Relaxed structures: P63/mmc MgMoN2(0001) on Cmcm Ta3N5(001)

8 cells of MgMoN2(0001) on 3 of Ta3N5(001), with [5-1-40] along [310]; the film is strained by +1.7% and +0.0% in the plane and −0.2% along its normal. The learned potential PET-MAD placed the film on the substrate, for up to three pairs of terminations. DFT then relaxed up to 6 Å on each side of the interface, with the rest of the substrate held and the rest of the film rigid, and the same atoms of each slab alone.

The interface (40 Mg, 40 Mo, 155 N and 45 Ta atoms), relaxed in r2SCAN+rVV10:
280
Lattice="5.811 5.1202 0 -5.811 5.1202 0 0 0 64.8" pbc="T T F"
N -1.94 2.02 6.817
N 1.934 2.02 6.817
N -0.003 7.14 6.817
Ta -0.003 1.461 7.083
Ta -1.94 6.581 7.083
Ta 1.934 6.581 7.083
N -1.939 4.817 7.54
N 1.935 4.817 7.54
N -0.002 9.937 7.54
Ta -1.938 3.241 8.643
Ta 1.936 3.241 8.643
Ta -0.001 8.361 8.643
N -0.001 2.507 8.752
N -1.938 7.627 8.752
N 1.936 7.627 8.752
N -1.935 4.658 10.15
N 1.939 4.658 10.15
N 0.002 9.778 10.15
N -1.938 1.987 10.554
N 1.937 1.987 10.554
N -0.001 7.107 10.554
Ta 0.002 1.381 10.752
Ta -1.935 6.501 10.752
Ta 1.939 6.501 10.752
Ta -1.937 3.752 11.964
Ta 1.937 3.752 11.964
Ta 0 8.872 11.964
N 0 3.158 12.104
N -1.937 8.278 12.104
N 1.937 8.278 12.104
N 0 0.482 12.572
N -1.937 5.602 12.572
N 1.937 5.602 12.572
Ta 0 2.016 13.916
N -1.937 2.694 13.916
N 1.937 2.694 13.916
Ta -1.937 7.136 13.916
Ta 1.937 7.136 13.916
N 0 7.814 13.916
N 0 0.482 15.26
N -1.937 5.602 15.26
N 1.937 5.602 15.26
N 0 3.158 15.727
N -1.937 8.278 15.727
N 1.937 8.278 15.727
Ta -1.937 3.752 15.867
Ta 1.937 3.752 15.867
Ta 0 8.872 15.867
Ta 0 1.369 17.1
Ta -1.937 6.489 17.1
Ta 1.937 6.489 17.1
N -1.937 1.963 17.24
N 1.937 1.963 17.24
N 0 7.083 17.24
N -1.937 4.639 17.708
N 1.937 4.639 17.708
N 0 9.759 17.708
N 0 2.426 19.052
Ta -1.937 3.104 19.052
Ta 1.937 3.104 19.052
N -1.937 7.547 19.052
N 1.937 7.547 19.052
Ta 0 8.224 19.052
N -1.937 4.639 20.396
N 1.937 4.639 20.396
N 0 9.759 20.396
N -1.937 1.963 20.863
N 1.937 1.963 20.863
N 0 7.083 20.863
Ta 0 1.369 21.003
Ta -1.937 6.489 21.003
Ta 1.937 6.489 21.003
Ta -1.937 3.752 22.236
Ta 1.937 3.752 22.236
Ta 0 8.872 22.236
N 0 3.158 22.376
N -1.937 8.278 22.376
N 1.937 8.278 22.376
N 0 0.482 22.844
N -1.937 5.602 22.844
N 1.937 5.602 22.844
Ta 0 2.016 24.188
N -1.937 2.694 24.188
N 1.937 2.694 24.188
Ta -1.937 7.136 24.188
Ta 1.937 7.136 24.188
N 0 7.814 24.188
N 0 0.482 25.532
N -1.937 5.602 25.532
N 1.937 5.602 25.532
N 0 3.158 25.999
N -1.937 8.278 25.999
N 1.937 8.278 25.999
Ta -1.937 3.752 26.139
Ta 1.937 3.752 26.139
Ta 0 8.872 26.139
Ta -0.008 1.359 27.381
Ta -1.929 6.48 27.38
Ta 1.937 6.48 27.355
N 1.937 1.944 27.504
N -1.943 1.966 27.527
N 0.006 7.087 27.527
N 1.936 4.636 27.942
N -1.896 4.638 27.986
N -0.04 9.758 27.986
Ta -1.948 3.08 29.328
Ta 1.938 3.07 29.289
N 1.937 7.548 29.33
Ta 0.012 8.199 29.328
N -0.006 2.41 29.352
N -1.931 7.531 29.351
N 1.941 4.74 30.501
N -2.177 4.717 30.693
N 0.239 9.837 30.693
N -1.905 1.959 31.082
N 1.937 2.033 31.053
N -0.032 7.078 31.081
Ta 1.938 6.412 31.215
Ta 0.035 1.338 31.347
Ta -1.972 6.458 31.347
Mg -3.876 4.201 32.024
Mg 1.935 3.75 32.204
Mg -1.116 3.873 32.182
Mg -0.826 8.996 32.182
N 1.935 5.738 33.225
N 0.403 3.095 33.262
N 3.467 3.095 33.263
N -1.072 5.715 33.273
N 4.941 5.715 33.274
N -2.51 3.214 33.41
N -3.877 5.726 33.365
N 0.568 8.334 33.41
Mo 0.46 4.873 34.533
Mo 3.409 4.873 34.533
Mo -0.995 2.292 34.58
Mo 1.934 2.285 34.575
Mo -5.306 4.878 34.646
Mo -2.447 4.878 34.645
Mo -0.947 7.413 34.58
Mo 1.934 7.431 34.6
N 0.476 3.165 35.841
N 3.393 3.165 35.841
N 1.934 5.696 35.824
N -2.426 3.143 35.91
N -3.877 5.749 35.919
N -0.953 5.721 35.866
N 4.822 5.721 35.866
N 0.483 8.263 35.911
Mg 0.475 1.462 37.213
Mg -3.877 4.008 37.228
Mg -0.968 4.01 37.205
Mg 1.935 4.011 37.183
Mg -2.417 6.582 37.213
Mg 0.487 6.567 37.207
Mg 3.382 6.567 37.207
Mg -0.974 9.13 37.205
N -0.971 2.307 38.541
N 1.935 2.307 38.541
N -5.329 4.867 38.541
N -2.424 4.867 38.541
N 0.482 4.867 38.541
N 3.387 4.867 38.541
N -0.971 7.427 38.541
N 1.935 7.427 38.541
Mo -2.424 3.157 39.83
Mo 0.482 3.157 39.83
Mo 3.387 3.157 39.83
Mo -3.877 5.717 39.83
Mo -0.971 5.717 39.83
Mo 1.935 5.717 39.83
Mo 4.84 5.717 39.83
Mo 0.482 8.277 39.83
N -0.971 2.307 41.119
N 1.935 2.307 41.119
N -5.329 4.867 41.119
N -2.424 4.867 41.119
N 0.482 4.867 41.119
N 3.387 4.867 41.119
N -0.971 7.427 41.119
N 1.934 7.427 41.119
Mg 0.482 1.452 42.452
Mg -3.877 4.012 42.452
Mg -0.971 4.012 42.452
Mg 1.935 4.012 42.452
Mg -2.424 6.572 42.452
Mg 0.482 6.572 42.452
Mg 3.387 6.572 42.452
Mg -0.971 9.132 42.452
N -2.424 3.157 43.784
N 0.482 3.157 43.784
N 3.387 3.157 43.784
N -3.877 5.717 43.784
N -0.971 5.717 43.784
N 1.935 5.717 43.784
N 4.84 5.717 43.784
N 0.482 8.277 43.784
Mo -0.971 2.307 45.073
Mo 1.935 2.307 45.073
Mo -5.329 4.867 45.073
Mo -2.424 4.867 45.073
Mo 0.482 4.867 45.073
Mo 3.387 4.867 45.073
Mo -0.971 7.427 45.073
Mo 1.934 7.427 45.073
N -2.424 3.157 46.362
N 0.482 3.157 46.362
N 3.388 3.157 46.362
N -3.876 5.717 46.362
N -0.971 5.717 46.362
N 1.935 5.717 46.362
N 4.84 5.717 46.362
N 0.482 8.277 46.362
Mg 0.482 1.452 47.695
Mg -3.877 4.012 47.695
Mg -0.971 4.012 47.695
Mg 1.935 4.012 47.695
Mg -2.424 6.572 47.695
Mg 0.482 6.572 47.695
Mg 3.387 6.572 47.695
Mg -0.971 9.132 47.695
N -0.971 2.307 49.027
N 1.935 2.307 49.027
N -5.329 4.867 49.027
N -2.424 4.867 49.027
N 0.482 4.867 49.027
N 3.387 4.867 49.027
N -0.971 7.427 49.027
N 1.935 7.427 49.027
Mo -2.424 3.157 50.316
Mo 0.482 3.157 50.316
Mo 3.387 3.157 50.316
Mo -3.877 5.717 50.316
Mo -0.971 5.717 50.316
Mo 1.935 5.717 50.316
Mo 4.84 5.717 50.316
Mo 0.482 8.277 50.316
N -0.971 2.307 51.605
N 1.935 2.307 51.605
N -5.329 4.867 51.605
N -2.424 4.867 51.605
N 0.482 4.867 51.605
N 3.387 4.867 51.605
N -0.971 7.427 51.605
N 1.934 7.427 51.605
Mg 0.483 1.449 52.946
Mg -3.876 4.02 52.941
Mg -0.97 4.02 52.941
Mg 1.935 4.02 52.941
Mg -2.422 6.569 52.946
Mg 0.483 6.569 52.946
Mg 3.388 6.569 52.946
Mg -0.97 9.14 52.941
N -2.423 3.172 54.233
N 0.482 3.172 54.233
N 3.388 3.172 54.233
N 0.482 8.293 54.233
N -3.875 5.702 54.277
N -0.97 5.702 54.277
N 1.936 5.702 54.277
N 4.841 5.702 54.277
Mo -0.97 2.32 55.508
Mo 1.936 2.32 55.508
Mo -0.97 7.44 55.508
Mo 1.936 7.44 55.508
Mo -5.329 4.847 55.583
Mo -2.424 4.847 55.583
Mo 0.482 4.847 55.583
Mo 3.387 4.847 55.583
N -2.422 3.141 56.747
N 0.484 3.141 56.747
N 3.389 3.141 56.747
N 0.484 8.261 56.747
N -3.874 5.739 56.816
N -0.969 5.739 56.816
N 1.937 5.739 56.816
N 4.842 5.739 56.816
Mg 0.486 1.499 57.976
Mg -2.419 6.619 57.976
Mg 0.486 6.619 57.976
Mg 3.392 6.619 57.976

The strained slab of P63/mmc MgMoN2(0001) alone (40 Mg, 40 Mo and 80 N atoms), relaxed in r2SCAN+rVV10:
160
Lattice="5.811 5.1202 0 -5.811 5.1202 0 0 0 40.32" pbc="T T F"
Mg -3.877 4.071 7.28
Mg -0.971 4.071 7.28
Mg 1.934 4.071 7.28
Mg -0.971 9.191 7.28
N -2.424 3.207 8.4
N 0.482 3.207 8.4
N 3.387 3.207 8.4
N 0.482 8.327 8.4
N -3.877 5.7 8.481
N -0.971 5.7 8.481
N 1.934 5.7 8.481
N 4.84 5.7 8.481
Mo -0.971 2.298 9.629
Mo 1.934 2.298 9.629
Mo -0.971 7.418 9.629
Mo 1.934 7.418 9.629
Mo -5.329 4.891 9.709
Mo -2.424 4.891 9.709
Mo 0.482 4.891 9.709
Mo 3.387 4.891 9.709
N -2.424 3.153 10.938
N 0.481 3.153 10.938
N 3.387 3.153 10.938
N 0.482 8.273 10.938
N -3.877 5.748 10.979
N -0.971 5.748 10.979
N 1.934 5.748 10.979
N 4.84 5.748 10.979
Mg 0.482 1.472 12.294
Mg -3.877 4.019 12.286
Mg -0.971 4.019 12.286
Mg 1.934 4.019 12.286
Mg -2.424 6.592 12.294
Mg 0.481 6.592 12.294
Mg 3.387 6.592 12.294
Mg -0.971 9.139 12.286
N -0.971 2.319 13.628
N 1.934 2.319 13.628
N -5.33 4.879 13.628
N -2.424 4.879 13.628
N 0.481 4.879 13.628
N 3.387 4.879 13.628
N -0.971 7.439 13.628
N 1.934 7.439 13.628
Mo -2.424 3.17 14.917
Mo 0.481 3.169 14.917
Mo 3.387 3.17 14.917
Mo -3.877 5.729 14.917
Mo -0.971 5.729 14.917
Mo 1.934 5.729 14.917
Mo 4.84 5.729 14.917
Mo 0.481 8.29 14.917
N -0.971 2.319 16.206
N 1.934 2.319 16.206
N -5.33 4.879 16.206
N -2.424 4.88 16.206
N 0.481 4.879 16.206
N 3.387 4.88 16.206
N -0.971 7.44 16.206
N 1.934 7.44 16.206
Mg 0.481 1.464 17.538
Mg -3.877 4.025 17.538
Mg -0.972 4.025 17.538
Mg 1.934 4.025 17.538
Mg -2.424 6.585 17.538
Mg 0.481 6.585 17.538
Mg 3.387 6.585 17.538
Mg -0.971 9.145 17.538
N -2.424 3.17 18.871
N 0.481 3.17 18.871
N 3.387 3.17 18.871
N -3.877 5.73 18.871
N -0.971 5.73 18.871
N 1.934 5.73 18.871
N 4.84 5.73 18.871
N 0.481 8.29 18.871
Mo -0.971 2.32 20.16
Mo 1.934 2.32 20.16
Mo -5.33 4.88 20.16
Mo -2.424 4.88 20.16
Mo 0.481 4.88 20.16
Mo 3.387 4.88 20.16
Mo -0.971 7.44 20.16
Mo 1.934 7.44 20.16
N -2.424 3.169 21.449
N 0.481 3.169 21.449
N 3.387 3.169 21.449
N -3.877 5.729 21.449
N -0.971 5.729 21.449
N 1.934 5.729 21.449
N 4.84 5.729 21.449
N 0.482 8.289 21.449
Mg 0.481 1.464 22.782
Mg -3.877 4.024 22.782
Mg -0.971 4.024 22.782
Mg 1.934 4.024 22.782
Mg -2.424 6.584 22.782
Mg 0.481 6.584 22.782
Mg 3.387 6.584 22.782
Mg -0.971 9.144 22.782
N -0.971 2.319 24.114
N 1.934 2.319 24.114
N -5.33 4.879 24.114
N -2.424 4.879 24.114
N 0.481 4.879 24.114
N 3.387 4.879 24.114
N -0.971 7.439 24.114
N 1.934 7.439 24.114
Mo -2.424 3.17 25.403
Mo 0.481 3.169 25.403
Mo 3.387 3.17 25.403
Mo -3.877 5.729 25.403
Mo -0.971 5.729 25.403
Mo 1.934 5.729 25.403
Mo 4.84 5.729 25.403
Mo 0.481 8.29 25.403
N -0.971 2.319 26.692
N 1.934 2.319 26.692
N -5.33 4.879 26.692
N -2.424 4.88 26.692
N 0.481 4.879 26.692
N 3.387 4.88 26.692
N -0.971 7.44 26.692
N 1.934 7.44 26.692
Mg 0.483 1.461 28.033
Mg -3.876 4.032 28.028
Mg -0.971 4.032 28.028
Mg 1.935 4.032 28.028
Mg -2.423 6.582 28.033
Mg 0.483 6.582 28.033
Mg 3.388 6.582 28.033
Mg -0.971 9.152 28.028
N -2.424 3.185 29.32
N 0.482 3.185 29.32
N 3.388 3.185 29.32
N 0.482 8.305 29.32
N -3.876 5.714 29.364
N -0.97 5.714 29.364
N 1.935 5.714 29.364
N 4.841 5.714 29.364
Mo -0.97 2.332 30.595
Mo 1.935 2.332 30.595
Mo -0.97 7.452 30.595
Mo 1.935 7.452 30.595
Mo -5.33 4.86 30.67
Mo -2.424 4.86 30.67
Mo 0.481 4.86 30.67
Mo 3.387 4.86 30.67
N -2.422 3.154 31.834
N 0.483 3.154 31.834
N 3.389 3.154 31.834
N 0.483 8.274 31.834
N -3.875 5.752 31.903
N -0.969 5.752 31.903
N 1.937 5.752 31.903
N 4.842 5.752 31.903
Mg 0.486 1.511 33.063
Mg -2.42 6.631 33.063
Mg 0.486 6.631 33.063
Mg 3.391 6.631 33.063
